Relaxed point defects in MgIn2N2 (P63/mmc)

Each is one defect in a periodic cell, named by the atoms that it adds and removes. Nearby atoms may have rearranged, and its site needn't be the most stable one. Unless it was free, the lattice is the bulk crystal's, which may come from another functional.

N in place of one Mg atom (In36Mg17N37, charge -5), loosely relaxed in r2SCAN:
90
Lattice="9.9135 0 0 4.9568 8.5853 0 0 0 15.3785" pbc="T T T"
Mg 4.959 2.948 0.002
Mg 12.984 5.728 0.025
Mg 9.905 5.773 -0.001
Mg 6.832 5.673 0.051
N 3.283 1.901 1.304
N 6.634 1.882 1.313
N 9.907 2.034 1.347
N 8.275 4.771 1.347
N 11.558 4.77 1.326
N 9.905 7.619 1.317
N 6.804 7.592 1.419
N 13.013 7.581 1.415
N 4.979 4.546 1.521
In 4.956 6.68 2.025
In 1.585 0.918 2.349
In 4.953 0.946 2.384
In 8.329 0.903 2.353
In 6.665 3.744 2.516
In 3.266 3.761 2.498
In 9.917 3.841 2.477
In 8.32 6.667 2.539
In 11.49 6.659 2.532
In 4.955 6.666 5.09
In 1.644 0.933 5.194
In 4.951 0.936 5.206
In 8.264 0.928 5.197
In 9.911 3.807 5.245
In 3.289 3.803 5.268
In 6.618 3.801 5.28
In 8.254 6.66 5.29
In 11.561 6.658 5.285
N 3.305 1.875 6.362
N 6.601 1.869 6.362
N 9.91 1.9 6.36
N 4.952 4.77 6.367
N 8.276 4.751 6.405
N 11.549 4.751 6.402
N 6.591 7.621 6.377
N 9.909 7.638 6.395
N 13.229 7.612 6.37
Mg 3.298 0.004 7.68
Mg 6.61 0.003 7.673
Mg 8.279 2.841 7.691
Mg 11.552 2.84 7.686
Mg 4.952 2.852 7.68
Mg 3.342 5.724 7.688
Mg 6.572 5.729 7.697
Mg 9.913 5.708 7.711
Mg 4.962 8.576 7.67
N 4.952 0.945 8.938
N 1.641 0.978 8.91
N 8.276 0.977 8.906
N 3.272 3.791 8.87
N 6.64 3.796 8.873
N 8.281 6.666 8.924
N 11.548 6.67 8.921
N 9.916 3.819 8.986
N 4.959 6.677 8.973
In 3.301 1.915 10.097
In 6.609 1.912 10.09
In 8.23 4.768 10.106
In 11.604 4.769 10.101
In 9.916 7.628 10.129
In 6.633 7.654 10.141
In 13.202 7.655 10.119
In 9.917 1.896 10.163
In 4.958 4.708 10.151
In 3.378 2.049 12.865
In 6.503 2.047 12.851
In 8.22 4.823 12.933
In 11.576 4.824 12.922
In 9.885 7.679 12.944
In 13.26 7.769 12.948
In 6.493 7.779 13.005
In 9.909 1.86 13.057
In 4.961 5.03 13.074
N 8.066 1.173 13.944
N 1.83 1.17 13.991
N 4.947 0.992 14.078
N 6.623 3.85 14.128
N 3.292 3.889 14.103
N 9.905 3.884 14.069
N 8.238 6.721 14.093
N 11.525 6.721 14.089
N 4.87 7.599 14.461
N 4.98 6.327 14.924
Mg 3.22 0.049 15.343
Mg 6.694 0.05 15.325
Mg 8.256 2.827 15.345
Mg 1.648 2.85 15.352

N in place of one Mg atom (In36Mg17N37, charge +2, atomic moments summing to 0.7 μB), loosely relaxed in r2SCAN:
90
Lattice="9.9135 0 0 4.9568 8.5853 0 0 0 15.3785" pbc="T T T"
Mg 3.222 0.015 0.03
Mg 1.627 2.784 0.03
Mg 4.972 2.87 0.02
Mg 3.239 5.591 -0.001
Mg 9.902 5.716 0.03
Mg 8.333 2.928 0.119
Mg 6.696 5.755 0.115
N 13.381 7.716 0.885
N 3.32 1.914 1.28
N 6.631 1.915 1.266
N 4.973 4.779 1.27
N 8.288 4.786 1.328
N 11.598 4.816 1.307
N 9.975 7.634 1.305
N 9.94 2.068 1.376
N 6.763 7.572 1.38
In 8.337 0.97 2.334
In 5.011 6.729 2.339
In 1.615 0.932 2.373
In 4.966 0.976 2.441
In 3.329 3.806 2.444
In 6.617 3.818 2.447
In 9.944 3.868 2.517
In 11.486 6.629 2.507
In 8.326 6.675 2.517
In 1.668 0.959 5.199
In 4.956 0.958 5.241
In 8.274 0.956 5.208
In 3.31 3.807 5.241
In 4.969 6.681 5.208
In 6.628 3.822 5.252
In 9.921 3.824 5.281
In 8.277 6.673 5.282
In 11.574 6.678 5.297
N 3.309 1.908 6.392
N 6.625 1.905 6.369
N 9.925 1.899 6.376
N 4.966 4.78 6.369
N 8.269 4.77 6.427
N 11.582 4.77 6.402
N 6.61 7.64 6.376
N 9.926 7.641 6.402
N 13.236 7.638 6.36
Mg 0.041 0.021 7.646
Mg 6.592 0.014 7.644
Mg 4.958 2.861 7.646
Mg 3.31 5.699 7.646
Mg 3.298 0.004 7.675
Mg 1.655 2.851 7.676
Mg 8.288 2.857 7.669
Mg 6.621 5.743 7.67
Mg 9.917 5.722 7.7
N 1.661 0.958 9.011
N 4.972 0.954 8.962
N 8.283 0.969 8.963
N 3.312 3.829 8.963
N 6.611 3.817 8.982
N 9.917 3.799 9.001
N 4.979 6.687 8.962
N 8.25 6.687 9
N 11.552 6.669 8.958
In 6.626 1.901 10.049
In 13.22 7.633 10.002
In 3.332 1.924 10.088
In 4.96 4.787 10.052
In 8.269 4.774 10.122
In 11.568 4.765 10.109
In 9.911 7.636 10.108
In 9.922 1.904 10.161
In 6.609 7.638 10.154
In 13.014 7.51 12.747
In 3.369 1.948 12.896
In 6.511 1.956 12.863
In 4.937 4.682 12.873
In 11.503 4.698 12.93
In 8.25 4.766 12.941
In 9.827 7.617 12.932
In 9.934 1.793 13.05
In 6.53 7.713 13.043
N 1.817 1.051 14.012
N 11.487 6.629 14.044
N 5.015 0.957 14.066
N 6.587 3.812 14.077
N 9.867 3.752 14.098
N 3.327 3.862 14.069
N 8.188 6.673 14.095
N 8.459 0.554 14.329
N 4.742 7.044 14.338
N 14.049 8.1 15.066
Mg 6.472 0.007 15.369

N in place of one Mg atom (In36Mg17N37, charge -2, atomic moments summing to 0.7 μB), loosely relaxed in r2SCAN:
90
Lattice="9.9135 0 0 4.9568 8.5853 0 0 0 15.3785" pbc="T T T"
Mg 3.232 0.007 0.024
Mg 6.671 0.009 0.022
Mg 8.28 2.813 0.023
Mg 11.532 2.817 0.025
Mg 4.952 2.928 0.033
Mg 9.907 5.74 0.034
Mg 6.747 5.716 0.093
Mg 13.065 5.718 0.096
N 3.282 1.91 1.299
N 6.615 1.91 1.305
N 8.268 4.774 1.334
N 11.549 4.772 1.327
N 9.906 7.632 1.303
N 9.901 2.031 1.366
N 4.953 4.663 1.45
N 6.751 7.576 1.417
N 13.062 7.58 1.421
In 4.948 6.718 2.261
In 1.582 0.918 2.364
In 8.311 0.918 2.369
In 4.948 0.956 2.403
In 3.272 3.784 2.484
In 6.63 3.785 2.487
In 9.908 3.844 2.494
In 8.309 6.67 2.527
In 11.501 6.67 2.524
In 1.644 0.97 5.213
In 4.95 0.973 5.23
In 8.255 0.97 5.216
In 4.949 6.699 5.171
In 3.288 3.832 5.274
In 6.612 3.832 5.277
In 9.906 3.834 5.277
In 8.258 6.694 5.293
In 11.554 6.692 5.291
N 3.302 1.917 6.397
N 6.6 1.917 6.397
N 9.908 1.922 6.395
N 4.95 4.797 6.393
N 8.261 4.783 6.432
N 11.554 4.782 6.431
N 13.219 7.65 6.395
N 6.594 7.653 6.396
N 9.908 7.669 6.417
Mg 3.307 0.04 7.673
Mg 6.599 0.038 7.674
Mg 9.911 0.034 7.658
Mg 4.951 2.875 7.673
Mg 8.269 2.874 7.697
Mg 11.551 2.872 7.697
Mg 9.911 5.747 7.711
Mg 6.599 5.754 7.671
Mg 13.22 5.753 7.669
N 1.648 1.005 8.958
N 4.955 0.984 8.977
N 8.263 1.006 8.958
N 9.913 3.836 9.009
N 3.3 3.851 8.953
N 6.613 3.853 8.954
N 4.958 6.722 8.974
N 8.276 6.7 8.959
N 11.554 6.7 8.957
In 3.302 1.948 10.116
In 6.608 1.95 10.112
In 4.956 4.8 10.079
In 8.255 4.803 10.126
In 11.573 4.802 10.125
In 6.633 7.681 10.086
In 9.916 7.665 10.132
In 13.198 7.681 10.085
In 9.915 1.928 10.179
In 3.347 1.978 12.92
In 6.556 1.978 12.916
In 4.955 4.712 12.85
In 6.752 7.763 12.861
In 13.07 7.761 12.862
In 8.263 4.777 12.96
In 11.567 4.779 12.961
In 9.91 7.669 12.971
In 9.911 1.812 13.068
N 4.954 6.812 13.473
N 1.78 1.031 14.018
N 8.124 1.035 14.017
N 4.954 0.983 14.095
N 9.915 3.817 14.092
N 3.325 3.877 14.086
N 6.592 3.872 14.082
N 8.259 6.686 14.095
N 11.562 6.69 14.097
N 4.947 6.416 14.752

N in place of one Mg atom (In36Mg17N37, charge -4, atomic moments summing to 0.7 μB), loosely relaxed in r2SCAN:
90
Lattice="9.9135 0 0 4.9568 8.5853 0 0 0 15.3785" pbc="T T T"
Mg 9.912 5.738 0.012
Mg 6.818 5.678 0.075
Mg 13.021 5.683 0.073
N 3.279 1.889 1.289
N 6.622 1.882 1.303
N 9.903 2.018 1.337
N 8.273 4.756 1.338
N 11.547 4.753 1.32
N 9.909 7.606 1.283
N 6.797 7.548 1.428
N 13.028 7.549 1.43
N 4.95 4.589 1.476
In 4.956 6.68 2.169
In 1.581 0.892 2.329
In 8.321 0.89 2.337
In 4.948 0.929 2.369
In 3.264 3.747 2.483
In 6.637 3.749 2.486
In 9.911 3.818 2.474
In 11.486 6.647 2.525
In 8.333 6.652 2.534
In 4.949 6.669 5.129
In 1.64 0.938 5.19
In 4.946 0.938 5.203
In 8.255 0.935 5.194
In 3.283 3.804 5.268
In 6.612 3.803 5.271
In 9.904 3.807 5.256
In 8.253 6.663 5.292
In 11.552 6.661 5.288
N 3.302 1.88 6.362
N 6.594 1.878 6.361
N 9.905 1.896 6.363
N 4.948 4.769 6.366
N 8.265 4.752 6.407
N 11.547 4.752 6.406
N 6.587 7.624 6.374
N 9.904 7.644 6.397
N 13.221 7.617 6.369
Mg 3.301 0.014 7.672
Mg 6.601 0.009 7.67
Mg 8.271 2.846 7.684
Mg 11.55 2.846 7.682
Mg 4.952 2.86 7.674
Mg 3.334 5.725 7.682
Mg 6.573 5.725 7.685
Mg 9.91 5.712 7.708
Mg 14.866 8.584 7.66
N 1.643 0.984 8.914
N 4.951 0.951 8.946
N 8.27 0.98 8.912
N 3.28 3.803 8.886
N 6.629 3.806 8.888
N 4.954 6.68 8.95
N 8.279 6.672 8.926
N 11.542 6.675 8.922
N 9.913 3.822 8.986
In 3.299 1.923 10.09
In 6.609 1.918 10.086
In 4.958 4.729 10.138
In 8.234 4.775 10.102
In 11.596 4.778 10.098
In 9.913 7.63 10.116
In 6.622 7.653 10.098
In 13.203 7.653 10.098
In 9.915 1.903 10.161
In 3.377 2.03 12.879
In 6.508 2.05 12.867
In 8.236 4.811 12.939
In 11.592 4.816 12.927
In 6.477 7.752 12.946
In 13.332 7.786 12.935
In 4.969 5.04 13.035
In 9.912 7.675 12.956
In 9.909 1.853 13.061
N 1.823 1.121 13.983
N 8.064 1.165 13.961
N 11.614 6.732 14.049
N 4.952 0.988 14.08
N 3.318 3.892 14.092
N 6.607 3.882 14.125
N 9.922 3.881 14.073
N 8.225 6.725 14.061
N 4.909 7.721 14.655
N 4.982 6.455 14.932
Mg 3.218 0.021 15.336
Mg 6.694 0.035 15.329
Mg 1.637 2.825 15.36
Mg 8.257 2.823 15.356
Mg 4.955 2.924 15.376

N in place of one In atom (In35Mg18N37, charge +2), loosely relaxed in r2SCAN:
90
Lattice="9.9135 0 0 4.9568 8.5853 0 0 0 15.3785" pbc="T T T"
Mg 1.661 2.871 0.016
Mg 4.98 2.884 0
Mg 3.332 5.739 0.001
Mg 6.612 5.729 0.003
Mg 9.917 5.751 0.009
Mg 8.284 8.58 0.008
N 3.298 1.909 1.277
N 6.617 1.912 1.265
N 9.916 1.913 1.27
N 4.965 4.778 1.297
N 8.272 4.774 1.273
N 11.561 4.769 1.278
N 6.617 7.644 1.273
N 9.914 7.635 1.285
N 13.223 7.641 1.264
In 1.648 0.959 2.43
In 4.957 0.963 2.399
In 8.264 0.959 2.404
In 3.305 3.819 2.421
In 6.62 3.819 2.426
In 9.912 3.815 2.43
In 4.963 6.69 2.427
In 8.259 6.678 2.414
In 11.571 6.678 2.401
In 8.229 0.942 5.2
In 4.929 0.979 5.179
In 3.283 3.812 5.246
In 8.222 6.663 5.213
In 11.567 6.65 5.18
In 1.616 0.946 5.26
In 6.602 3.832 5.254
In 9.88 3.799 5.258
In 4.961 6.675 5.254
N 6.561 1.904 6.332
N 9.919 7.642 6.317
N 13.185 7.601 6.334
N 3.275 1.889 6.413
N 9.878 1.896 6.433
N 4.938 4.766 6.402
N 11.526 4.764 6.414
N 8.281 4.774 6.452
N 6.616 7.66 6.454
Mg 1.667 2.882 7.642
Mg 9.919 5.893 7.561
Mg 8.405 8.521 7.558
Mg 11.524 8.566 7.607
Mg 9.698 0.013 7.665
Mg 8.154 2.68 7.663
Mg 4.931 2.847 7.657
Mg 6.623 5.739 7.692
Mg 13.187 5.726 7.659
N 8.053 0.843 8.812
N 4.834 0.946 8.971
N 3.306 3.825 8.994
N 6.653 3.808 8.975
N 11.49 6.591 8.969
N 4.965 6.731 8.974
N 8.245 6.675 8.995
N 1.273 1.355 9.399
N 10.065 3.296 9.396
N 10.389 2.19 10.048
In 6.668 1.862 10.087
In 5.007 4.807 10.111
In 9.898 7.631 10.136
In 13.202 7.72 10.087
In 3.418 2.004 10.225
In 8.259 4.714 10.168
In 11.7 4.836 10.224
In 6.554 7.669 10.168
In 6.611 1.932 12.903
In 9.951 1.934 12.917
In 4.973 4.785 12.938
In 9.93 7.646 12.938
In 13.235 7.629 12.905
In 3.343 1.937 12.985
In 8.262 4.788 12.959
In 11.606 4.798 12.987
In 6.621 7.63 12.959
N 1.654 0.982 14.026
N 8.307 0.986 13.98
N 9.935 3.809 14.025
N 4.985 0.961 14.078
N 3.332 3.836 14.1
N 6.621 3.824 14.068
N 4.965 6.692 14.069
N 8.276 6.69 14.075
N 11.581 6.707 14.079
Mg 0.006 0.005 15.365
Mg 8.265 2.868 15.364
Mg 11.552 8.581 15.366

N in place of one In atom (In35Mg18N37, charge +4), loosely relaxed in r2SCAN:
90
Lattice="9.9135 0 0 4.9568 8.5853 0 0 0 15.3785" pbc="T T T"
Mg 4.953 2.867 0.02
Mg 3.307 5.717 0.023
Mg 6.603 5.72 0.025
Mg 9.909 5.743 0.017
Mg 8.276 8.57 0.017
Mg 11.546 8.573 0.02
Mg 1.719 2.898 0.081
Mg 8.191 2.895 0.077
Mg 4.953 8.508 0.077
N 3.303 1.908 1.295
N 6.606 1.91 1.294
N 9.912 1.906 1.271
N 4.956 4.769 1.308
N 8.256 4.768 1.293
N 11.566 4.768 1.296
N 6.605 7.626 1.293
N 9.913 7.63 1.284
N 13.219 7.626 1.294
In 1.646 0.952 2.432
In 4.954 0.956 2.414
In 8.261 0.953 2.432
In 9.91 3.809 2.433
In 8.256 6.673 2.415
In 11.567 6.673 2.415
In 3.307 3.815 2.451
In 6.601 3.816 2.451
In 4.954 6.669 2.451
In 1.645 0.953 5.233
In 4.953 0.991 5.19
In 8.263 0.955 5.234
In 9.908 3.807 5.232
In 8.225 6.656 5.188
In 11.595 6.655 5.189
In 3.305 3.816 5.252
In 6.599 3.817 5.253
In 4.952 6.668 5.253
N 9.911 7.63 6.301
N 3.299 1.877 6.43
N 6.611 1.881 6.433
N 9.915 1.909 6.41
N 4.953 4.768 6.406
N 8.282 4.779 6.432
N 11.537 4.78 6.429
N 6.626 7.645 6.433
N 13.195 7.647 6.434
Mg 9.906 5.881 7.536
Mg 8.395 8.497 7.536
Mg 11.423 8.501 7.534
Mg 1.728 2.902 7.592
Mg 8.177 2.899 7.592
Mg 4.947 8.498 7.594
Mg 4.952 2.849 7.676
Mg 6.614 5.727 7.671
Mg 13.205 5.724 7.674
N 4.963 0.958 8.993
N 3.292 3.809 8.966
N 6.62 3.816 8.973
N 4.96 6.687 8.975
N 8.27 6.687 8.972
N 11.568 6.681 8.988
N 1.184 1.238 9.197
N 8.733 1.232 9.178
N 9.921 3.274 9.204
N 9.918 1.914 9.327
In 4.956 4.769 10.11
In 3.285 1.969 10.164
In 6.644 1.967 10.159
In 8.219 4.74 10.156
In 11.61 4.725 10.161
In 6.56 7.616 10.156
In 9.922 7.637 10.163
In 13.28 7.63 10.157
In 9.916 7.634 12.949
In 3.32 1.922 12.962
In 6.601 1.92 12.96
In 4.954 4.768 12.955
In 8.243 4.787 12.963
In 11.586 4.78 12.964
In 6.613 7.61 12.964
In 13.222 7.618 12.962
In 9.918 1.912 13.267
N 1.68 0.935 14.065
N 8.24 0.942 14.073
N 4.959 0.96 14.066
N 3.304 3.816 14.087
N 6.608 3.818 14.078
N 9.911 3.852 14.063
N 4.958 6.675 14.076
N 8.262 6.68 14.078
N 11.571 6.679 14.069

N in place of one In atom (In35Mg18N37, charge -2), loosely relaxed in r2SCAN:
90
Lattice="9.9135 0 0 4.9568 8.5853 0 0 0 15.3785" pbc="T T T"
N 3.306 1.918 1.296
N 6.618 1.906 1.272
N 9.917 1.912 1.293
N 4.965 4.772 1.291
N 8.268 4.772 1.278
N 11.574 4.766 1.298
N 6.616 7.634 1.297
N 9.916 7.632 1.269
N 13.225 7.645 1.278
In 1.654 0.957 2.436
In 4.958 0.953 2.401
In 8.266 0.96 2.425
In 3.316 3.818 2.443
In 6.618 3.817 2.42
In 9.914 3.819 2.426
In 4.963 6.682 2.424
In 8.267 6.678 2.41
In 11.569 6.683 2.4
In 4.919 0.953 5.208
In 8.244 6.658 5.219
In 11.578 6.655 5.199
In 1.635 0.942 5.289
In 8.233 0.963 5.264
In 3.293 3.785 5.291
In 6.585 3.809 5.254
In 9.89 3.799 5.261
In 4.97 6.664 5.262
N 6.542 1.901 6.306
N 8.234 4.772 6.333
N 11.56 4.776 6.348
N 9.933 7.607 6.329
N 13.214 7.602 6.327
N 3.269 1.862 6.45
N 9.917 1.889 6.436
N 4.937 4.768 6.408
N 6.623 7.638 6.432
Mg 8.43 8.456 7.629
Mg 9.725 0.02 7.724
Mg 4.944 2.831 7.723
Mg 6.637 5.722 7.72
Mg 9.926 5.727 7.67
Mg 13.196 5.745 7.724
Mg 11.528 8.537 7.653
Mg 8.389 2.791 7.838
Mg 11.422 2.973 7.788
N 8.044 0.881 8.737
N 9.906 3.986 8.828
N 8.321 6.646 8.918
N 4.912 0.934 8.957
N 3.291 3.764 8.991
N 6.589 3.826 8.98
N 5.002 6.735 8.997
N 11.617 6.665 8.992
N 1.016 1.414 9.722
In 6.68 1.874 10.055
In 8.331 4.704 10.078
In 11.509 4.724 10.098
In 4.946 4.794 10.113
In 9.958 7.604 10.102
In 6.718 7.725 10.083
In 13.307 7.825 10.124
In 3.264 1.832 10.167
N 10.038 1.239 10.646
In 10.012 1.925 12.82
In 6.633 1.923 12.885
In 4.965 4.793 12.925
In 8.285 4.776 12.905
In 11.584 4.774 12.918
In 9.927 7.643 12.923
In 13.241 7.643 12.908
In 6.608 7.657 12.905
In 3.306 1.935 12.96
N 8.309 0.993 14.021
N 1.692 0.942 14.138
N 4.988 0.971 14.078
N 3.323 3.85 14.112
N 6.623 3.826 14.061
N 9.931 3.832 14.087
N 4.964 6.686 14.102
N 8.272 6.68 14.071
N 11.578 6.689 14.088
Mg 0.024 0.03 15.334
Mg 3.302 0.004 15.348
Mg 6.62 0.015 15.339
Mg 8.297 2.863 15.319
Mg 3.325 5.733 15.349
Mg 6.62 5.74 15.34
Mg 9.922 5.728 15.342
Mg 1.662 2.868 15.363
Mg 4.977 2.883 15.351

N in place of one In atom (In35Mg18N37, charge -4), loosely relaxed in r2SCAN:
90
Lattice="9.9135 0 0 4.9568 8.5853 0 0 0 15.3785" pbc="T T T"
N 3.304 1.905 1.294
N 6.598 1.904 1.293
N 9.908 1.886 1.289
N 8.262 4.741 1.276
N 11.552 4.741 1.278
N 4.952 4.754 1.285
N 6.602 7.615 1.301
N 9.907 7.627 1.278
N 13.211 7.614 1.3
In 1.65 0.942 2.429
In 4.951 0.942 2.408
In 8.252 0.94 2.429
In 3.3 3.807 2.427
In 6.601 3.806 2.427
In 9.907 3.789 2.424
In 4.95 6.658 2.431
In 8.261 6.658 2.406
In 11.552 6.658 2.406
In 4.951 0.992 5.21
In 8.261 6.703 5.221
In 11.553 6.702 5.221
In 1.657 0.985 5.28
In 8.246 0.985 5.279
In 9.907 3.846 5.263
In 3.302 3.859 5.264
In 6.603 3.855 5.266
In 4.951 6.719 5.267
N 6.57 1.948 6.324
N 3.332 1.952 6.327
N 8.252 4.812 6.341
N 11.564 4.81 6.339
N 6.624 7.642 6.329
N 13.19 7.641 6.326
N 9.908 7.674 6.347
N 9.908 1.94 6.37
N 4.954 4.812 6.386
Mg 3.33 0.028 7.693
Mg 6.593 0.028 7.692
Mg 4.958 2.903 7.713
Mg 6.617 5.821 7.734
Mg 9.915 5.784 7.694
Mg 13.216 5.826 7.737
Mg 8.387 2.86 7.832
Mg 11.461 2.866 7.818
Mg 9.921 0.237 7.859
N 1.801 0.965 8.772
N 8.12 0.964 8.78
N 9.917 3.992 8.838
N 8.268 6.721 8.943
N 11.564 6.716 8.946
N 4.956 1.017 8.996
N 3.319 3.881 8.965
N 6.6 3.881 8.971
N 4.957 6.752 8.963
In 3.214 1.939 10.076
In 6.698 1.935 10.076
In 8.321 4.792 10.072
In 11.512 4.786 10.072
In 4.957 4.86 10.113
In 9.92 7.67 10.104
In 6.558 7.86 10.124
In 13.284 7.866 10.133
N 9.934 0.261 11.578
In 9.918 1.824 12.904
In 3.291 1.887 12.899
In 6.624 1.885 12.898
In 4.955 4.789 12.913
In 8.249 4.781 12.893
In 11.582 4.776 12.893
In 6.582 7.641 12.871
In 9.917 7.603 12.92
In 13.254 7.646 12.868
N 9.919 3.733 14.005
N 4.959 0.95 14.069
N 3.31 3.807 14.081
N 6.605 3.809 14.072
N 8.296 6.63 14.143
N 11.531 6.625 14.138
N 4.954 6.656 14.123
N 1.706 0.936 14.153
N 8.211 0.937 14.151
Mg 1.674 2.822 15.333
Mg 8.24 2.818 15.332
Mg 4.955 2.857 15.335
Mg 3.304 5.72 15.329
Mg 6.606 5.722 15.328
Mg 9.912 5.711 15.339
Mg 4.96 8.564 15.347
Mg 8.253 8.563 15.327
Mg 11.576 8.563 15.327

N in place of one In atom (In35Mg18N37, charge -6), loosely relaxed in r2SCAN:
90
Lattice="9.9135 0 0 4.9568 8.5853 0 0 0 15.3785" pbc="T T T"
N 3.305 1.925 1.308
N 6.598 1.923 1.304
N 9.907 1.924 1.3
N 4.952 4.773 1.301
N 8.234 4.794 1.347
N 11.579 4.793 1.347
N 6.604 7.655 1.32
N 9.907 7.653 1.312
N 13.208 7.655 1.323
In 1.646 0.978 2.428
In 4.952 0.971 2.42
In 8.256 0.977 2.429
In 3.305 3.826 2.438
In 6.597 3.823 2.437
In 9.907 3.835 2.422
In 4.95 6.695 2.417
In 8.251 6.704 2.432
In 11.562 6.704 2.434
In 4.95 0.97 5.203
In 8.261 6.691 5.22
In 11.553 6.69 5.219
In 1.65 0.973 5.271
In 8.25 0.972 5.269
In 3.303 3.831 5.251
In 6.6 3.827 5.254
In 9.907 3.831 5.255
In 4.95 6.691 5.251
N 3.329 1.925 6.324
N 6.568 1.921 6.324
N 8.245 4.795 6.325
N 11.57 4.793 6.327
N 6.617 7.627 6.319
N 13.195 7.627 6.312
N 9.908 7.658 6.345
N 9.906 1.928 6.379
N 4.951 4.781 6.379
Mg 3.333 0.002 7.711
Mg 6.591 0 7.712
Mg 4.959 2.864 7.738
Mg 6.622 5.781 7.742
Mg 9.917 5.759 7.709
Mg 13.205 5.776 7.745
Mg 9.922 0.181 7.866
Mg 8.397 2.827 7.866
Mg 11.454 2.835 7.854
N 1.788 0.925 8.78
N 8.132 0.924 8.793
N 9.913 3.976 8.835
N 4.955 6.686 8.916
N 8.283 6.683 8.903
N 11.547 6.684 8.905
N 4.957 0.984 8.976
N 3.302 3.843 8.976
N 6.606 3.839 8.98
In 3.208 1.888 10.103
In 6.695 1.886 10.101
In 4.952 4.828 10.125
In 8.326 4.768 10.116
In 11.491 4.769 10.121
In 9.914 7.633 10.122
In 6.584 7.78 10.123
In 13.263 7.781 10.126
N 4.986 8.497 11.563
In 9.946 1.928 12.299
In 3.242 1.907 12.905
In 6.663 1.904 12.906
In 4.953 4.813 12.923
In 8.327 4.759 12.935
In 11.497 4.763 12.936
In 9.913 7.625 12.923
In 6.609 7.663 12.905
In 13.241 7.671 12.905
N 1.692 0.963 14.145
N 4.96 0.983 14.08
N 8.23 0.965 14.127
N 3.305 3.835 14.087
N 6.609 3.831 14.077
N 4.956 6.654 14.158
N 8.283 6.69 14.17
N 11.549 6.692 14.17
N 9.915 3.973 14.267
Mg 9.922 0.103 15.224
Mg 8.35 2.846 15.243
Mg 3.289 0.026 15.315
Mg 6.631 0.023 15.311
Mg 4.956 2.875 15.308
Mg 11.49 2.852 15.251
Mg 6.618 5.748 15.322
Mg 13.209 5.749 15.321
Mg 9.917 5.78 15.359

N in place of one In atom (In35Mg18N37, charge +3, atomic moments summing to 0.6 μB), loosely relaxed in r2SCAN:
90
Lattice="9.9135 0 0 4.9568 8.5853 0 0 0 15.3785" pbc="T T T"
Mg 6.61 0 0.015
Mg 1.656 2.863 0.03
Mg 4.954 2.868 0.013
Mg 8.257 2.861 0.028
Mg 3.308 5.718 0.014
Mg 6.603 5.72 0.015
Mg 9.91 5.723 0.014
Mg 8.258 8.582 0.014
Mg 14.867 8.582 0.027
N 3.3 1.91 1.299
N 6.608 1.911 1.298
N 9.911 1.906 1.309
N 4.956 4.769 1.309
N 8.256 4.765 1.298
N 11.566 4.765 1.299
N 6.602 7.628 1.298
N 9.912 7.63 1.294
N 13.221 7.628 1.298
In 1.65 0.951 2.433
In 4.953 0.957 2.41
In 8.257 0.951 2.433
In 3.301 3.812 2.438
In 6.607 3.813 2.439
In 9.91 3.813 2.434
In 4.954 6.677 2.439
In 8.253 6.672 2.411
In 11.568 6.672 2.411
In 1.645 0.952 5.236
In 4.952 0.991 5.189
In 8.261 0.953 5.237
In 9.909 3.81 5.234
In 8.224 6.656 5.189
In 11.595 6.656 5.188
In 3.306 3.816 5.251
In 6.598 3.817 5.251
In 4.952 6.666 5.251
N 9.912 7.631 6.303
N 3.299 1.877 6.433
N 6.61 1.88 6.438
N 9.913 1.909 6.403
N 4.953 4.767 6.413
N 8.282 4.78 6.436
N 11.537 4.781 6.432
N 6.626 7.644 6.437
N 13.195 7.646 6.438
Mg 9.907 5.885 7.546
Mg 8.397 8.498 7.546
Mg 11.422 8.501 7.543
Mg 1.727 2.904 7.6
Mg 8.182 2.898 7.599
Mg 4.949 8.5 7.599
Mg 4.953 2.845 7.688
Mg 6.617 5.728 7.684
Mg 13.202 5.728 7.687
N 4.961 0.956 8.993
N 3.289 3.808 8.973
N 6.623 3.814 8.982
N 4.961 6.691 8.983
N 8.272 6.686 8.973
N 11.567 6.683 8.989
N 1.187 1.236 9.17
N 8.731 1.229 9.157
N 9.921 3.274 9.174
N 9.918 1.913 9.319
In 4.956 4.77 10.115
In 3.278 1.965 10.179
In 6.65 1.962 10.177
In 8.227 4.735 10.174
In 11.604 4.723 10.177
In 6.56 7.624 10.172
In 9.922 7.638 10.171
In 13.282 7.639 10.175
In 3.295 1.91 12.983
In 6.624 1.908 12.979
In 9.916 1.91 12.99
In 4.954 4.768 12.955
In 8.266 4.767 12.984
In 11.563 4.763 12.985
In 6.608 7.639 12.983
In 9.915 7.633 12.966
In 13.224 7.645 12.98
N 1.662 0.948 14.105
N 4.959 0.961 14.074
N 8.255 0.95 14.108
N 3.307 3.818 14.085
N 6.605 3.819 14.077
N 9.913 3.828 14.104
N 4.957 6.672 14.076
N 8.259 6.677 14.082
N 11.572 6.678 14.077
